Relaxed point defects in Ba3GeO5 (I4/mcm)

Each is one defect in a periodic cell, named by the atoms that it adds and removes. Nearby atoms may have rearranged, and its site needn't be the most stable one. Unless it was free, the lattice is the bulk crystal's, which may come from another functional.

K in place of one Ba atom (Ba23Ge8KO40, charge -1), loosely relaxed in r2SCAN:
72
Lattice="-7.3184 -7.3184 0 7.3184 -7.3184 0 0 0 11.6368" pbc="T T T"
Ba -1.287 -12.275 0.002
Ba 4.921 -8.666 0.008
Ba -2.292 -8.648 0.009
Ba -1.309 -4.969 -0.001
Ba 1.337 -2.339 0.005
O -0.008 -0.02 0.249
O -0.053 -7.259 0.256
O 1.064 -11.903 1.841
O -4.493 -8.434 1.818
O 2.783 -8.391 1.83
O -2.827 -6.164 1.832
O 4.542 -6.184 1.848
O 1.113 -4.522 1.811
O -1.124 -2.806 1.845
O -1.164 -10.127 1.869
Ba 3.59 -10.936 2.823
Ba -0.001 -14.624 2.893
Ge -0.007 -10.977 2.904
Ba 0.041 -7.354 2.86
Ge -3.654 -7.306 2.907
Ge 3.663 -7.303 2.913
Ge 0.002 -3.674 2.909
Ba 3.649 -3.668 2.878
O -0.848 -12.066 4.037
O 0.885 -9.865 3.973
O 4.771 -8.177 3.994
O -2.524 -8.147 3.992
O -4.788 -6.485 4.003
O 2.563 -6.438 4.015
O -0.819 -4.8 4.007
O 0.871 -2.552 3.982
O -3.656 -10.967 5.548
O 3.65 -10.978 5.502
Ba 1.331 -12.301 5.826
Ba -1.315 -9.648 5.807
Ba -4.982 -8.646 5.816
Ba 2.343 -8.642 5.82
Ba -2.326 -5.987 5.82
Ba 4.989 -5.994 5.814
Ba 1.323 -4.989 5.842
Ba -1.332 -2.348 5.797
O 0.015 -7.321 6.126
O 0.004 -0.011 6.066
O -1.095 -11.839 7.601
O -2.806 -8.444 7.632
O 4.537 -8.435 7.627
O -4.502 -6.207 7.636
O 2.846 -6.189 7.633
O -1.152 -4.475 7.638
O 1.11 -2.799 7.645
O 1.105 -10.104 7.653
Ba -3.639 -10.98 8.731
Ge -0.002 -10.994 8.726
Ge -3.648 -7.323 8.725
Ge 3.684 -7.319 8.721
Ge -0.01 -3.662 8.725
Ba 0.003 -0.02 8.735
Ba 3.613 -10.947 8.763
Ba 0.031 -7.392 8.802
O 0.857 -12.148 9.76
O -0.924 -9.925 9.795
O -4.764 -8.178 9.812
O 2.568 -8.183 9.789
O -2.523 -6.479 9.805
O 4.808 -6.468 9.805
O 0.858 -4.797 9.781
O -0.841 -2.546 9.833
O -3.602 -3.704 11.366
O 3.651 -3.687 11.379
K 1.315 -9.668 11.633
Ba 2.318 -6.057 11.63
Ba -4.981 -5.948 11.63

K in place of one Ba atom (Ba23Ge8KO40, charge +1), loosely relaxed in r2SCAN:
72
Lattice="-7.3184 -7.3184 0 7.3184 -7.3184 0 0 0 11.6368" pbc="T T T"
O 7.255 -7.305 0.154
O 1.762 -7.837 1.429
O 4.433 -6.242 1.684
O 0.956 -4.591 1.736
O 1.005 -11.94 1.815
O -1.154 -10.064 1.825
O -4.624 -8.371 1.772
O -2.619 -6.403 1.789
O -1.134 -2.714 1.808
O 2.869 -8.603 2.087
Ba 0.021 -14.603 2.846
Ge -0.046 -10.976 2.873
Ge -3.667 -7.36 2.873
Ba -3.706 -3.801 2.909
Ge -0.048 -3.644 2.865
Ba 3.605 -3.641 2.942
Ge 3.715 -7.216 2.954
Ba -0.115 -7.292 3.174
O -4.693 -6.348 3.919
O 0.919 -2.604 3.941
O -0.97 -12.062 3.957
O 0.85 -9.928 3.993
O -2.702 -8.307 4.016
O 4.854 -8.066 3.993
O 2.592 -6.369 4.003
O -0.961 -4.69 3.977
O 3.634 -10.943 5.536
O 3.619 -3.659 5.63
Ba 2.352 -8.65 5.75
Ba 1.294 -12.286 5.823
Ba -1.357 -9.706 5.788
Ba -5 -8.624 5.826
Ba -2.408 -5.962 5.815
Ba 1.298 -4.925 5.809
Ba -1.33 -2.319 5.787
O -0.033 -7.313 5.872
Ba 4.983 -5.984 5.871
O -7.289 -7.302 6.073
O -1.107 -11.795 7.641
O 1.076 -10.041 7.612
O -2.793 -8.401 7.593
O 4.503 -8.39 7.628
O 2.702 -6.223 7.611
O -1.164 -4.504 7.578
O -4.444 -6.131 7.698
O 1.088 -2.813 7.692
Ba 0.022 -7.374 8.522
Ba -3.651 -10.943 8.631
Ge 0.003 -10.925 8.728
Ba 3.599 -10.895 8.713
Ge -3.602 -7.304 8.736
Ge 3.597 -7.302 8.709
Ba 7.283 -7.31 8.745
Ge -0.079 -3.682 8.715
O 0.866 -12.082 9.757
O -0.862 -9.811 9.807
O -4.743 -8.154 9.805
O 2.498 -8.157 9.807
O -2.403 -6.591 9.848
O 4.695 -6.379 9.768
O 0.692 -4.866 9.797
O -0.936 -2.571 9.809
O -3.691 -10.909 11.351
O -3.572 -3.74 11.385
K 1.372 -9.862 11.549
Ba 2.386 -5.832 11.496
Ba -1.281 -12.265 11.604
Ba -2.412 -8.757 11.616
Ba 4.857 -8.62 11.611
Ba -5.013 -5.986 11.601
Ba -1.421 -4.91 11.616
Ba 1.23 -2.286 11.597

K in place of one Ba atom (Ba23Ge8KO40, atomic moments summing to 0.8 μB), loosely relaxed in r2SCAN:
72
Lattice="-7.3184 -7.3184 0 7.3184 -7.3184 0 0 0 11.6368" pbc="T T T"
Ba 4.975 -8.607 0.013
Ba -5.02 -6.017 0
O 7.312 -7.321 0.215
O -0.054 -7.201 0.185
O 1.08 -11.89 1.823
O -1.105 -10.063 1.85
O -4.539 -8.415 1.815
O 2.765 -8.382 1.822
O -2.798 -6.21 1.813
O 4.566 -6.21 1.827
O 1.085 -4.562 1.793
O -1.11 -2.803 1.82
Ba 0.002 -14.626 2.934
Ge 0.014 -10.961 2.893
Ba 3.606 -10.939 2.9
Ge -3.657 -7.318 2.904
Ge 3.663 -7.3 2.906
Ge 0 -3.683 2.895
Ba 3.66 -3.665 2.914
Ba 0.043 -7.354 2.95
O -0.872 -12.044 4.001
O 0.92 -9.885 3.984
O -2.551 -8.189 3.988
O 4.754 -8.193 3.993
O -4.755 -6.446 3.997
O 2.576 -6.413 4.002
O -0.861 -4.786 3.991
O 0.893 -2.583 3.971
O -3.657 -10.972 5.615
O 3.656 -10.967 5.61
Ba 1.312 -12.301 5.818
Ba -1.313 -9.672 5.81
Ba -4.988 -8.649 5.813
Ba 2.353 -8.623 5.814
Ba -2.336 -6 5.814
Ba 4.995 -5.986 5.812
Ba 1.322 -4.973 5.832
Ba -1.305 -2.349 5.794
O 0.01 -7.323 6.027
O 0.003 -0.004 6.021
O -1.06 -11.858 7.63
O 1.098 -10.065 7.648
O -2.779 -8.42 7.635
O 4.571 -8.41 7.629
O -4.527 -6.22 7.64
O 2.797 -6.227 7.637
O -1.122 -4.528 7.639
O 1.083 -2.779 7.658
Ba -3.639 -10.985 8.704
Ge 0.021 -10.972 8.739
Ba 3.634 -10.947 8.68
Ba 0.038 -7.378 8.732
Ge -3.655 -7.323 8.726
Ge 3.684 -7.322 8.724
Ge -0.018 -3.67 8.735
Ba -0.001 -0.009 8.724
O 0.921 -12.09 9.782
O -0.909 -9.907 9.807
O -4.751 -8.207 9.814
O 2.602 -8.216 9.807
O -2.551 -6.461 9.819
O 4.775 -6.423 9.807
O 0.861 -4.78 9.81
O -0.895 -2.582 9.837
O -3.537 -3.715 11.448
O 3.66 -3.669 11.421
Ba -1.265 -12.245 11.633
K 1.329 -9.648 11.634
Ba -2.35 -8.687 11.631
Ba 2.378 -6.01 11.618
Ba -1.353 -5.017 11.632
Ba 1.301 -2.361 11.634

Cu in place of one Ge atom (Ba24CuGe7O40, charge -3), loosely relaxed in r2SCAN:
72
Lattice="-7.3184 -7.3184 0 7.3184 -7.3184 0 0 0 11.6368" pbc="T T T"
Ba 4.982 -8.641 0.032
Ba 2.337 -5.997 0.028
Ba -1.252 -12.229 0.059
Ba 1.253 -9.725 0.059
Ba -1.316 -4.976 0.054
Ba 1.319 -2.343 0.056
O 1.109 -12.086 1.658
O -1.113 -9.868 1.651
O -4.643 -8.305 1.816
O 2.673 -8.303 1.807
O -2.669 -6.332 1.815
O 4.644 -6.331 1.809
O 0.979 -4.639 1.79
O -0.976 -2.685 1.791
Ba 0.003 -14.255 2.907
Ba -3.283 -10.978 2.913
Cu -0.007 -10.95 2.908
Ba 3.284 -10.979 2.909
Ba 0.001 -7.691 2.915
Ge -3.656 -7.318 2.898
Ge 3.659 -7.318 2.918
Ge 0.002 -3.662 2.908
O -2.672 -8.304 4.01
O 4.646 -8.305 4
O -4.643 -6.332 4.008
O 2.672 -6.332 4.001
O -0.975 -4.64 4.025
O 0.98 -2.685 4.025
O -1.104 -12.088 4.159
O 1.116 -9.872 4.162
Ba 1.254 -12.23 5.755
Ba -1.251 -9.726 5.755
Ba -4.981 -8.639 5.784
Ba -2.336 -5.996 5.786
Ba 1.318 -4.977 5.761
Ba -1.317 -2.343 5.759
Ba 2.369 -8.61 5.866
O -0.007 -7.305 5.909
Ba 4.952 -6.027 5.863
O -3.643 -3.668 5.911
O 3.647 -3.65 5.909
O 0.009 -0.015 5.908
O -2.657 -8.318 7.614
O -4.66 -6.318 7.61
O -0.987 -4.65 7.636
O 0.991 -2.671 7.635
O -0.996 -11.978 7.658
O 1.001 -9.982 7.66
O 4.673 -8.327 7.711
O 2.652 -6.306 7.711
Ge 0.001 -10.979 8.727
Ge -3.66 -7.317 8.682
Ba 0.001 -7.311 8.731
Ba -3.65 -3.658 8.73
Ge 0.001 -3.659 8.726
Ba 3.651 -3.659 8.729
Ba 0 -0.008 8.727
Ge 3.661 -7.318 8.771
O -4.673 -8.327 9.741
O -2.651 -6.305 9.742
O 0.997 -11.977 9.796
O -0.999 -9.981 9.792
O 2.659 -8.319 9.839
O 4.661 -6.32 9.843
O 0.99 -4.648 9.817
O -0.988 -2.67 9.817
O 0.008 -7.305 11.544
O -3.645 -3.651 11.548
O 3.646 -3.668 11.545
Ba -2.37 -8.608 11.583
Ba -4.951 -6.028 11.588
O -0.008 -0.015 11.55

Cu in place of one Ge atom (Ba24CuGe7O40, charge -1, atomic moments summing to 1.9 μB), relaxed in r2SCAN:
72
Lattice="-7.3184 -7.3184 0 7.3184 -7.3184 0 0 0 11.6368" pbc="T T T"
Ba -1.313 -12.263 0.032
Ba 1.299 -9.679 0.034
Ba 4.985 -8.628 0.025
Ba 2.319 -5.996 0.022
Ba -1.331 -4.974 0.021
Ba 1.316 -2.332 0.022
O 3.611 -3.659 0.265
O -3.626 -3.648 0.266
O 0.902 -12.027 1.667
O -0.915 -9.916 1.664
O -4.799 -8.15 1.825
O 2.549 -8.187 1.844
O -2.535 -6.475 1.825
O 4.756 -6.433 1.846
O 0.792 -4.819 1.835
O -0.807 -2.492 1.836
Ba 0.009 -14.519 2.904
Ba -3.554 -10.996 2.926
Cu -0.008 -10.971 2.913
Ba 3.539 -10.948 2.926
Ba -0.026 -7.422 2.906
Ge -3.666 -7.314 2.902
Ge 3.652 -7.31 2.928
Ge -0.007 -3.655 2.915
O -2.805 -8.429 3.985
O 4.507 -8.427 4.007
O -4.526 -6.198 3.987
O 2.796 -6.195 4.008
O -1.173 -4.45 3.997
O 1.159 -2.858 3.995
O -1.058 -11.884 4.162
O 1.045 -10.056 4.159
O -0.023 -7.269 5.565
O 0.009 -0.036 5.562
Ba 1.281 -12.276 5.791
Ba -1.295 -9.665 5.794
Ba -4.982 -8.649 5.808
Ba 2.326 -8.625 5.843
Ba -2.353 -5.974 5.81
Ba 4.979 -5.997 5.843
Ba 1.312 -4.974 5.814
Ba -1.325 -2.332 5.811
O 3.653 -10.959 6.096
O 3.651 -3.664 6.097
O -2.556 -8.173 7.635
O -4.778 -6.449 7.633
O -0.875 -4.759 7.65
O 0.858 -2.545 7.649
O -0.855 -12.103 7.66
O 0.842 -9.837 7.662
O 4.777 -8.168 7.668
O 2.528 -6.456 7.67
Ge -0.008 -10.97 8.731
Ba 3.651 -10.964 8.738
Ba -7.314 -7.315 8.731
Ge -3.668 -7.31 8.716
Ba -0.022 -7.307 8.729
Ge 3.653 -7.313 8.749
Ge -0.009 -3.651 8.736
Ba 3.649 -3.657 8.738
O 1.122 -11.822 9.803
O -1.14 -10.12 9.802
O -4.541 -8.42 9.796
O 2.81 -8.439 9.83
O -2.796 -6.2 9.797
O 4.496 -6.187 9.831
O 1.103 -4.513 9.821
O -1.12 -2.789 9.821
O -0.009 -7.31 11.372
O 7.313 -7.314 11.375
Ba -2.35 -8.633 11.623
Ba -4.983 -5.991 11.624

Cu in place of one Ge atom (Ba24CuGe7O40, charge -2, atomic moments summing to 1 μB), loosely relaxed in r2SCAN:
72
Lattice="-7.3184 -7.3184 0 7.3184 -7.3184 0 0 0 11.6368" pbc="T T T"
Ba 4.989 -8.622 0.031
Ba 2.316 -6.002 0.027
Ba -1.333 -4.981 0.028
Ba 1.319 -2.326 0.031
Ba -1.289 -12.238 0.071
Ba 1.274 -9.706 0.073
O 3.581 -3.681 0.206
O -3.597 -3.625 0.206
O 1.066 -11.978 1.65
O -1.086 -9.962 1.648
O -4.791 -8.155 1.835
O 2.549 -8.178 1.831
O -2.541 -6.468 1.833
O 4.755 -6.444 1.832
O 0.759 -4.841 1.833
O -0.775 -2.471 1.834
Ba 0.023 -14.426 2.895
Ba -3.479 -10.976 2.908
Cu -0.012 -10.969 2.917
Ba 3.461 -10.966 2.908
Ba -0.04 -7.516 2.896
Ge -3.666 -7.311 2.913
Ge 3.652 -7.311 2.925
Ge -0.008 -3.656 2.917
O -2.798 -8.408 4.008
O 4.503 -8.43 4.001
O -4.534 -6.214 4.008
O 2.801 -6.194 4.002
O -1.18 -4.434 4.003
O 1.165 -2.875 4.002
O -1.215 -11.824 4.181
O 1.196 -10.117 4.178
O -0.012 -7.282 5.538
O 0.001 -0.022 5.537
Ba 1.27 -12.25 5.775
Ba -1.286 -9.69 5.777
Ba -4.988 -8.654 5.804
Ba 2.341 -8.646 5.837
Ba -2.345 -5.97 5.806
Ba 4.963 -5.98 5.839
Ba 1.318 -4.983 5.795
Ba -1.329 -2.322 5.791
O -3.638 -3.655 6.149
O 3.624 -3.649 6.149
O -2.542 -8.16 7.627
O -4.792 -6.461 7.623
O -0.852 -4.773 7.646
O 0.837 -2.531 7.645
O -0.851 -12.108 7.666
O 0.837 -9.834 7.668
O 4.775 -8.181 7.688
O 2.533 -6.444 7.69
Ba 0 -14.627 8.728
Ge -0.008 -10.971 8.736
Ge -3.669 -7.31 8.703
Ba -0.014 -7.314 8.725
Ge -0.007 -3.651 8.732
Ba 3.653 -10.952 8.77
Ge 3.655 -7.313 8.761
Ba 3.649 -3.67 8.769
O 1.124 -11.818 9.807
O -1.141 -10.125 9.805
O -4.546 -8.426 9.774
O 2.791 -8.426 9.843
O -2.793 -6.195 9.777
O 4.516 -6.2 9.844
O 1.097 -4.513 9.825
O -1.111 -2.789 9.825
O 0.009 -14.622 11.366
O -0.022 -7.321 11.362
Ba -2.368 -8.635 11.617
Ba -4.966 -5.986 11.62

V in place of one Ge atom (Ba24Ge7O40V, charge +1), relaxed in r2SCAN:
72
Lattice="-7.3184 -7.3184 0 7.3184 -7.3184 0 0 0 11.6368" pbc="T T T"
O 0.005 -14.622 0.024
O -3.644 -10.972 0.028
O 3.644 -10.983 0.024
Ba 4.974 -8.632 0
O -0.006 -7.332 0.027
Ba 2.347 -6.006 0
O -4.655 -8.314 1.819
O 2.661 -8.318 1.839
O -2.663 -6.322 1.818
O 4.665 -6.315 1.846
O 0.998 -4.656 1.829
O -0.996 -2.661 1.829
O 0.975 -11.951 1.881
O -0.974 -9.999 1.888
V 0.001 -10.978 2.909
Ge -3.659 -7.317 2.902
Ba 0.002 -7.252 2.914
Ge 3.661 -7.318 2.915
Ba -3.594 -3.659 2.912
Ge 0.001 -3.659 2.907
Ba 3.594 -3.66 2.913
Ba 0.002 -0.062 2.91
O -0.97 -11.953 3.937
O 0.984 -10.004 3.927
O -2.658 -8.32 3.974
O 4.656 -8.316 3.998
O -4.662 -6.316 3.974
O 2.663 -6.323 3.997
O -0.996 -4.655 3.985
O 0.996 -2.661 3.986
O -0.006 -14.623 5.796
Ba 1.33 -12.308 5.846
O -3.644 -10.982 5.792
O 3.645 -10.973 5.798
Ba -1.329 -9.648 5.844
Ba -4.972 -8.63 5.813
Ba 2.358 -8.618 5.842
O 0.006 -7.334 5.795
Ba -2.344 -6.005 5.813
Ba 4.96 -6.017 5.84
Ba 1.315 -4.974 5.824
Ba -1.315 -2.347 5.827
O -0.995 -11.97 7.638
O 0.994 -9.983 7.638
O -2.662 -8.314 7.639
O 4.654 -8.309 7.645
O -4.654 -6.324 7.642
O 2.667 -6.323 7.645
O -0.995 -4.658 7.645
O 0.999 -2.664 7.644
Ge -0.001 -10.977 8.726
Ge -3.658 -7.32 8.721
Ba 0.002 -7.314 8.731
Ge 3.66 -7.317 8.732
Ba -3.652 -3.657 8.729
Ge 0.001 -3.66 8.726
Ba 3.655 -3.658 8.731
Ba 0.001 -0.006 8.729
O 0.994 -11.971 9.812
O -0.994 -9.983 9.814
O -4.65 -8.313 9.808
O 2.664 -8.312 9.812
O -2.664 -6.327 9.808
O 4.655 -6.321 9.812
O 0.998 -4.656 9.808
O -0.996 -2.663 9.806
Ba -1.329 -12.307 11.607
Ba 1.331 -9.647 11.605
Ba -2.358 -8.62 11.611
Ba -4.962 -6.018 11.609
Ba -1.314 -4.971 11.624
Ba 1.314 -2.345 11.624

V in place of one Ge atom (Ba24Ge7O40V, charge -1, atomic moments summing to 1.8 μB), loosely relaxed in r2SCAN:
72
Lattice="-7.3184 -7.3184 0 7.3184 -7.3184 0 0 0 11.6368" pbc="T T T"
Ba -1.285 -12.268 0.006
Ba 1.286 -9.689 0.004
Ba 4.976 -8.628 0.005
Ba 2.346 -6.004 0.002
Ba -1.317 -4.977 0.021
Ba 1.319 -2.343 0.023
O 1.023 -12.005 1.706
O -1.027 -9.946 1.71
O -4.653 -8.312 1.833
O 2.662 -8.303 1.814
O -2.654 -6.33 1.834
O 4.656 -6.326 1.821
O 0.99 -4.658 1.822
O -0.989 -2.664 1.821
Ba 0.013 -14.548 2.911
Ba -3.566 -10.96 2.907
V 0.001 -10.977 2.927
Ba 3.568 -10.989 2.907
Ba -0.015 -7.408 2.922
Ge -3.656 -7.319 2.911
Ge 3.659 -7.318 2.909
Ge 0.001 -3.66 2.91
O -2.669 -8.315 4.005
O 4.65 -8.32 3.985
O -4.649 -6.319 3.997
O 2.666 -6.322 3.989
O -0.993 -4.648 4
O 0.995 -2.67 3.999
O -1.054 -12.012 4.066
O 1.061 -9.941 4.062
Ba 1.309 -12.281 5.824
Ba -1.308 -9.67 5.829
Ba -4.977 -8.639 5.813
Ba 2.357 -8.626 5.844
O 0.002 -7.309 5.81
Ba -2.338 -6.002 5.816
Ba 4.964 -6.015 5.843
Ba 1.31 -4.963 5.812
O 3.649 -3.657 5.847
Ba -1.306 -2.352 5.809
O 0.003 -0.009 5.814
O -3.644 -3.663 5.85
O -0.99 -11.98 7.646
O 0.99 -9.98 7.645
O -2.658 -8.307 7.64
O -4.661 -6.33 7.632
O -0.986 -4.662 7.648
O 0.988 -2.656 7.647
O 4.669 -8.313 7.663
O 2.652 -6.321 7.667
Ge 0.001 -10.98 8.727
Ge -3.662 -7.316 8.719
Ba 0.003 -7.314 8.747
Ge 3.662 -7.318 8.737
Ba -3.654 -3.656 8.73
Ge 0 -3.658 8.728
Ba 3.652 -3.664 8.734
Ba -0.005 -0.003 8.739
O 1.008 -11.976 9.794
O -1.004 -9.984 9.794
O -4.661 -8.324 9.786
O 2.671 -8.322 9.814
O -2.666 -6.305 9.786
O 4.654 -6.317 9.817
O 1.001 -4.643 9.816
O -1 -2.671 9.813
Ba -2.35 -8.62 11.627
O 0.008 -7.299 11.578
Ba -4.965 -6.013 11.63
O -3.641 -3.651 11.618
O 3.644 -3.665 11.611
O -0.004 -0.02 11.595

V in place of one Ge atom (Ba24Ge7O40V, charge -3, atomic moments summing to 2.9 μB), loosely relaxed in r2SCAN:
72
Lattice="-7.3184 -7.3184 0 7.3184 -7.3184 0 0 0 11.6368" pbc="T T T"
Ba -1.283 -12.254 0.008
Ba 1.277 -9.699 0.012
Ba 4.966 -8.624 0.018
Ba 2.342 -6.005 0.025
Ba -1.312 -4.978 0.037
Ba 1.308 -2.358 0.03
O 0.998 -11.984 1.632
O -1.033 -9.969 1.609
O -4.661 -8.316 1.814
O 2.666 -8.316 1.831
O -2.659 -6.334 1.826
O 4.657 -6.31 1.832
O 0.992 -4.646 1.818
O -0.992 -2.663 1.809
Ba -0.003 -14.454 2.903
Ba -3.467 -10.973 2.899
Ba 3.466 -10.973 2.903
V -0.001 -10.94 2.91
Ba -0.002 -7.522 2.905
Ge -3.67 -7.322 2.903
Ge 3.67 -7.323 2.919
Ge 0 -3.651 2.911
O -2.666 -8.317 3.989
O 4.66 -8.321 4.006
O -4.658 -6.306 3.988
O 2.659 -6.334 3.995
O -0.995 -4.646 4.002
O 0.992 -2.659 4.008
O -0.998 -11.986 4.188
O 1.042 -9.975 4.208
Ba 1.287 -12.246 5.82
Ba -1.272 -9.695 5.815
Ba -4.96 -8.629 5.807
O 0.005 -7.295 5.836
Ba -2.343 -6.013 5.802
Ba 4.972 -6.023 5.836
Ba 1.316 -4.969 5.79
O 3.643 -3.661 5.842
Ba -1.302 -2.353 5.798
O 0.014 -0.022 5.839
Ba 2.365 -8.624 5.85
O -3.622 -3.664 5.851
O -2.657 -8.309 7.639
O -4.66 -6.318 7.625
O -0.995 -4.665 7.643
O 1 -2.665 7.638
O -1.006 -11.99 7.668
O 1.014 -9.97 7.671
O 4.672 -8.32 7.671
O 2.647 -6.312 7.676
Ge 0 -10.977 8.727
Ge -3.666 -7.312 8.712
Ba 0 -7.315 8.722
Ge 3.667 -7.312 8.744
Ba -3.656 -3.66 8.72
Ge 0.002 -3.663 8.726
Ba 3.653 -3.66 8.718
Ba -0.002 -0.009 8.721
O 1.005 -11.991 9.786
O -1.014 -9.972 9.787
O -4.665 -8.324 9.788
O 2.664 -8.311 9.821
O -2.653 -6.308 9.78
O 4.654 -6.312 9.833
O 1.002 -4.656 9.816
O -1 -2.672 9.819
Ba -2.363 -8.618 11.615
O 0.002 -7.297 11.578
Ba -4.97 -6.016 11.629
O -3.636 -3.658 11.592
O 3.631 -3.663 11.591
O -0.008 -0.026 11.586

V in place of one Ge atom (Ba24Ge7O40V, charge -2, atomic moments summing to 2.4 μB), loosely relaxed in r2SCAN:
72
Lattice="-7.3184 -7.3184 0 7.3184 -7.3184 0 0 0 11.6368" pbc="T T T"
Ba -1.281 -12.256 0.011
Ba 1.279 -9.699 0.012
Ba 4.978 -8.632 0.019
Ba 2.344 -6.001 0.019
Ba -1.317 -4.975 0.029
Ba 1.315 -2.345 0.033
O 0.997 -11.992 1.626
O -1.009 -9.956 1.627
O -4.667 -8.299 1.827
O 2.656 -8.299 1.83
O -2.644 -6.336 1.826
O 4.667 -6.331 1.837
O 0.969 -4.669 1.814
O -0.972 -2.653 1.814
Ba -0.002 -14.449 2.93
Ba -3.464 -10.973 2.9
V -0.001 -10.973 2.912
Ba 3.466 -10.972 2.901
Ba 0 -7.517 2.94
Ge -3.657 -7.315 2.899
Ge 3.66 -7.318 2.92
Ge -0.001 -3.66 2.91
O -2.681 -8.322 3.992
O 4.643 -8.328 3.993
O -4.641 -6.304 3.981
O 2.676 -6.313 3.995
O -1.008 -4.629 4.007
O 1.007 -2.688 4.003
O -1.012 -11.982 4.196
O 1.031 -9.981 4.196
Ba 1.283 -12.259 5.821
Ba -1.279 -9.695 5.818
Ba -4.97 -8.635 5.806
Ba 2.359 -8.622 5.848
O -0.003 -7.293 5.774
Ba -2.345 -6.007 5.81
Ba 4.964 -6.019 5.844
Ba 1.318 -4.974 5.793
Ba -1.312 -2.342 5.794
O 0.009 -0.027 5.789
O -3.63 -3.662 5.885
O 3.639 -3.658 5.872
O -2.645 -8.296 7.641
O -4.672 -6.342 7.633
O -0.971 -4.673 7.641
O 0.978 -2.651 7.638
O -0.99 -12.001 7.671
O 0.994 -9.958 7.676
O 4.685 -8.305 7.679
O 2.639 -6.328 7.677
Ge 0 -10.98 8.73
Ge -3.661 -7.317 8.714
Ba -0.002 -7.317 8.742
Ge 3.662 -7.316 8.743
Ba -3.658 -3.661 8.726
Ge 0.003 -3.66 8.726
Ba 3.657 -3.659 8.724
Ba 0.002 -0.002 8.736
O 1.019 -11.973 9.786
O -1.024 -9.99 9.785
O -4.653 -8.338 9.778
O 2.683 -8.33 9.819
O -2.676 -6.292 9.78
O 4.638 -6.305 9.823
O 1.013 -4.632 9.815
O -1.009 -2.685 9.812
O 0.006 -7.293 11.51
O -0.003 -0.025 11.531
Ba -2.356 -8.617 11.619
Ba -4.96 -6.013 11.623
O -3.633 -3.651 11.617
O 3.633 -3.662 11.612

V in place of one Ge atom (Ba24Ge7O40V, atomic moments summing to 0.9 μB), relaxed in r2SCAN:
72
Lattice="-7.3184 -7.3184 0 7.3184 -7.3184 0 0 0 11.6368" pbc="T T T"
Ba 4.972 -8.634 0.001
O -7.316 -7.316 0.011
O -0.008 -7.326 0.026
Ba 2.344 -6.009 0.003
Ba -1.315 -4.971 0.001
Ba 1.313 -2.348 0.005
O 1.043 -11.918 1.792
O -1.054 -10.058 1.802
O -4.655 -8.316 1.819
O 2.661 -8.312 1.834
O -2.668 -6.321 1.826
O 4.668 -6.327 1.836
O 0.99 -4.658 1.827
O -0.995 -2.663 1.826
Ba 0.001 -14.63 2.914
Ba -3.635 -10.981 2.914
V 0.001 -10.987 2.91
Ba 3.631 -10.982 2.921
Ge -3.664 -7.32 2.904
Ba 0.001 -7.316 2.923
Ge 3.662 -7.319 2.914
Ge 0 -3.658 2.91
O -1.05 -11.908 4.029
O 1.063 -10.064 4.014
O -2.662 -8.316 3.981
O 4.653 -8.318 3.996
O -4.666 -6.326 3.984
O 2.667 -6.319 3.991
O -0.995 -4.655 3.991
O 0.992 -2.662 3.994
Ba 1.316 -12.293 5.831
Ba -1.318 -9.669 5.826
Ba -4.976 -8.63 5.811
Ba 2.357 -8.627 5.828
O 0.002 -7.329 5.797
O 7.312 -7.315 5.818
Ba -2.346 -6.006 5.812
Ba 4.957 -6.011 5.836
Ba 1.313 -4.977 5.812
O -3.65 -3.667 5.848
O 3.645 -3.654 5.848
Ba -1.318 -2.349 5.816
O -0.997 -11.972 7.649
O 0.992 -9.979 7.644
O -2.66 -8.314 7.641
O -4.655 -6.329 7.646
O -0.99 -4.665 7.645
O 0.992 -2.663 7.647
O 4.654 -8.317 7.654
O 2.651 -6.329 7.653
Ge -0.001 -10.975 8.729
Ge -3.656 -7.322 8.724
Ba 0.001 -7.322 8.738
Ge 3.654 -7.321 8.732
Ba 7.314 -7.32 8.732
Ba -3.65 -3.661 8.733
Ge -0.001 -3.663 8.727
Ba 3.653 -3.665 8.732
O 0.996 -11.973 9.806
O -0.994 -9.977 9.811
O -4.655 -8.32 9.801
O 2.659 -8.313 9.816
O -2.656 -6.33 9.806
O 4.652 -6.327 9.811
O 0.991 -4.659 9.813
O -0.994 -2.664 9.808
Ba -1.316 -12.289 11.619
Ba 1.314 -9.668 11.624
Ba -2.358 -8.633 11.624
Ba -4.965 -6.013 11.616
O -3.651 -3.658 11.623
O 3.646 -3.667 11.623
